Tetragonal MgCd4Te5 from first principles

This crystal was modelled from MgCd4S5 (I-4; itself a constructed crystal) by replacing S by Te.

Structure relaxed by r2SCAN in our DFT code. Also run on that structure: the hybrid HSE06 (VASP).

Computing times, on virtual CPUs of a shared AMD EPYC server
Method | k-points | One run
r2SCAN (our DFT code) | 5×5×5 | 2.7 min on 1 CPU
r2SCAN+D4 (our DFT code) | 5×5×5 | 82 s on 1 CPU
TASK (GPAW) | 5×5×5 | not given
B3LYP (our DFT code) | 3×3×3 | 86 s on 2 CPUs
HSE06 (VASP) | 3×3×3 | not given
One run is the wall time to compute the 10-atom cell from scratch, at fixed geometry with those k-points, plus any analysis of its bands, orbitals and charges, which differs between methods. Semilocal runs correct the energies, forces and stresses of HSE06 (VASP) for a coarse k-mesh, and a single run's time leaves them out.

Spin-orbit coupling is left out of the properties listed below, though the crystal holds Te. For the thermal conductivity, force constants were fitted to randomly displaced supercells, with k-meshes of their own, for the phonons' Boltzmann equation with three-phonon, four-phonon and isotope scattering. The crystal is perfect, ordered and at its 0 K volume, and conduction and scattering by electrons are left out. With r2SCAN or PBEsol, half of about 90 measured crystals came within a fifth and nine in ten within a factor of 2, not counting the softest and most anharmonic, for which no value is given. A random alloy can conduct several times less than an ordered one, and tens of times less if its masses differ widely. A learned potential lacks long-range dipole forces, and is typically 10 to 25% from DFT. The HSE06 k-mesh is coarse, which can put its gap about 0.05 eV off.

Band gap (eV): r2SCAN gives 1.54, HSE06 gives 1.86
Formation energy (eV/atom): r2SCAN gives −0.665
Volume per atom (Å³): r2SCAN gives 34.94
Mean lattice thermal conductivity at 300 K (W/(m K)): r2SCAN gives 4.62

In r2SCAN the gap is direct; the valence edge is mainly Te p; the conduction edge is mainly Cd s and Te s. Local-orbital PBEsol in the program CP2K disagrees on the band gap, giving 0.86 eV. PBEsol+D3(BJ) in the program VASP disagrees on the band gap, giving 0.91 eV.

At 0 K, r2SCAN finds no imaginary vibration at the zone centre.

The crystal is tetragonal (I-4). Its primitive cell in JSON:
{"lattice_angstrom": [[-5.1692, 5.1692, 3.2693], [5.1692, -5.1692, 3.2693], [5.1692, 5.1692, -3.2693]], "species": ["Mg", "Te", "Te", "Te", "Te", "Te", "Cd", "Cd", "Cd", "Cd"], "fractional": [[0.0, 0.0, 0.0], [0.75, 0.25, 0.5], [0.3454, 0.0489, 0.901], [0.5555, 0.6546, 0.7035], [0.1479, 0.4445, 0.099], [0.9511, 0.8521, 0.2965], [0.5996, 0.7988, 0.3995], [0.8, 0.4004, 0.1992], [0.3993, 0.2, 0.6005], [0.2012, 0.6007, 0.8008]]}